Relaxed surfaces of NaHf4N5 (I4/m)

Miller indices refer to the conventional cell with roughly a = 7.2 Å, c = 4.5 Å. A slab's termination, or an adsorbate's site, needn't be the most stable one. Unless it was free, the lattice is the bulk crystal's, which may come from another functional.

A (001) slab with H added as an adsorbate (1 H, 16 Hf, 20 N and 4 Na atoms), relaxed in r2SCAN with the first 20 atoms held:
41
Lattice="7.1664 0 0 0 7.1664 0 0 0 21.7672" pbc="T T F"
Na 3.583 3.583 5.858
N 0 0 6.124
N 2.833 1.301 6.278
N 5.866 2.833 6.278
N 1.301 4.333 6.278
N 4.333 5.866 6.278
Hf 5.014 0.751 6.378
Hf 0.751 2.152 6.378
Hf 6.415 5.014 6.378
Hf 2.152 6.415 6.378
N 4.953 0.738 8.449
N 0.738 2.213 8.449
N 6.428 4.953 8.449
N 2.213 6.428 8.449
Na 0 0 8.481
Hf 2.854 1.493 8.548
Hf 5.673 2.854 8.548
N 3.583 3.583 8.505
Hf 1.493 4.312 8.548
Hf 4.312 5.673 8.548
Hf 0.729 2.087 10.729
Hf 2.128 6.427 10.737
N 7.164 0 10.768
Hf 5.054 0.71 10.759
N 2.839 1.371 10.821
N 5.802 2.837 10.817
Na 3.596 3.608 10.803
N 1.365 4.325 10.814
Hf 6.422 5.1 10.758
N 4.344 5.825 10.782
N 4.882 0.804 12.942
Hf 2.829 1.43 12.901
Hf 5.743 2.825 12.901
Hf 1.439 4.336 12.892
N 6.436 4.871 12.94
N 0.748 2.284 12.991
N 2.293 6.414 12.978
N 3.583 3.589 13.15
Hf 4.335 5.711 13.161
Na 7.137 7.151 13.581
H 4.649 5.934 15.017

A (001) slab with S added as an adsorbate (16 Hf, 20 N, 4 Na and 1 S atoms), relaxed in r2SCAN with the first 20 atoms held:
41
Lattice="7.1664 0 0 0 7.1664 0 0 0 21.7672" pbc="T T F"
Na 3.583 3.583 5.858
N 0 0 6.124
N 2.833 1.301 6.278
N 5.866 2.833 6.278
N 1.301 4.333 6.278
N 4.333 5.866 6.278
Hf 5.014 0.751 6.378
Hf 0.751 2.152 6.378
Hf 6.415 5.014 6.378
Hf 2.152 6.415 6.378
N 4.953 0.738 8.449
N 0.738 2.213 8.449
N 6.428 4.953 8.449
N 2.213 6.428 8.449
Na 0 0 8.481
Hf 2.854 1.493 8.548
Hf 5.673 2.854 8.548
N 3.583 3.583 8.505
Hf 1.493 4.312 8.548
Hf 4.312 5.673 8.548
Hf 5.083 0.723 10.743
N 1.313 4.356 10.713
N 2.834 1.355 10.819
Hf 0.738 2.117 10.764
N 5.805 2.824 10.83
Na 3.543 3.602 10.825
Hf 6.464 5.05 10.791
N 4.328 5.809 10.815
Hf 2.051 6.414 10.804
N 0.002 7.166 10.757
Hf 2.829 1.467 12.917
Hf 5.742 2.819 12.935
N 6.323 4.886 12.898
Hf 4.343 5.73 12.93
N 2.31 6.442 12.91
N 4.884 0.756 12.989
N 0.772 2.305 12.954
N 3.612 3.569 13.164
Hf 1.434 4.374 13.386
Na 0.04 7.087 14.041
S 1.076 4.782 15.604

A (001) slab with S added as an adsorbate (16 Hf, 20 N, 4 Na and 1 S atoms), relaxed in r2SCAN with the first 20 atoms held:
41
Lattice="7.1664 0 0 0 7.1664 0 0 0 21.7672" pbc="T T F"
Na 3.583 3.583 5.858
N 0 0 6.124
N 2.833 1.301 6.278
N 5.866 2.833 6.278
N 1.301 4.333 6.278
N 4.333 5.866 6.278
Hf 5.014 0.751 6.378
Hf 0.751 2.152 6.378
Hf 6.415 5.014 6.378
Hf 2.152 6.415 6.378
N 4.953 0.738 8.449
N 0.738 2.213 8.449
N 6.428 4.953 8.449
N 2.213 6.428 8.449
Na 0 0 8.481
Hf 2.854 1.493 8.548
Hf 5.673 2.854 8.548
N 3.583 3.583 8.505
Hf 1.493 4.312 8.548
Hf 4.312 5.673 8.548
N 0 0 10.762
Hf 5.036 0.728 10.761
N 2.825 1.332 10.825
Hf 0.753 2.056 10.768
N 5.821 2.854 10.815
Na 3.583 3.583 10.839
N 1.346 4.313 10.815
Hf 6.414 5.11 10.767
N 4.341 5.834 10.827
Hf 2.131 6.438 10.762
N 4.945 0.86 12.827
N 2.222 6.305 12.826
Hf 5.74 2.836 12.909
Hf 1.426 4.33 12.909
N 0.769 2.27 12.993
N 6.397 4.897 12.994
Hf 2.887 1.407 13.202
N 3.583 3.583 13.223
Hf 4.28 5.76 13.199
Na 0.001 0 13.667
S 3.579 0.003 15.225

A (001) slab (16 Hf, 20 N and 4 Na atoms), relaxed in r2SCAN with the first 20 atoms held:
40
Lattice="7.1664 0 0 0 7.1664 0 0 0 21.7672" pbc="T T F"
Na 3.583 3.583 5.858
N 0 0 6.124
N 2.833 1.301 6.278
N 5.866 2.833 6.278
N 1.301 4.333 6.278
N 4.333 5.866 6.278
Hf 5.014 0.751 6.378
Hf 0.751 2.152 6.378
Hf 6.415 5.014 6.378
Hf 2.152 6.415 6.378
N 4.953 0.738 8.449
N 0.738 2.213 8.449
N 6.428 4.953 8.449
N 2.213 6.428 8.449
Na 0 0 8.481
Hf 2.854 1.493 8.548
Hf 5.673 2.854 8.548
N 3.583 3.583 8.505
Hf 1.493 4.312 8.548
Hf 4.312 5.673 8.548
Hf 5.076 0.729 10.724
Hf 0.73 2.093 10.724
Hf 6.438 5.074 10.725
Hf 2.092 6.437 10.724
N 0.001 0 10.768
N 2.847 1.371 10.821
N 5.796 2.846 10.821
Na 3.584 3.583 10.785
N 1.373 4.321 10.822
N 4.322 5.796 10.82
Hf 2.833 1.433 12.893
Hf 5.735 2.834 12.892
Hf 1.432 4.334 12.893
Hf 4.334 5.736 12.892
N 4.885 0.75 12.992
N 0.751 2.282 12.991
N 6.419 4.884 12.99
N 2.285 6.417 12.988
N 3.587 3.583 13.146
Na 0.002 0 13.396
